Relaxed crystal structures

Sc2Pt3Si2 (Pbam), relaxed in PBEsol:
{"group": "Pbam", "cell": {"a": 6.329, "b": 8.656, "c": 4.028}, "sites": [["Sc", "4g", 0.1091, 0.3304, 0], ["Pt", "2a", 0, 0, 0], ["Pt", "4h", 0.1913, 0.5858, 0.5], ["Si", "4h", 0.0754, 0.8487, 0.5]]}
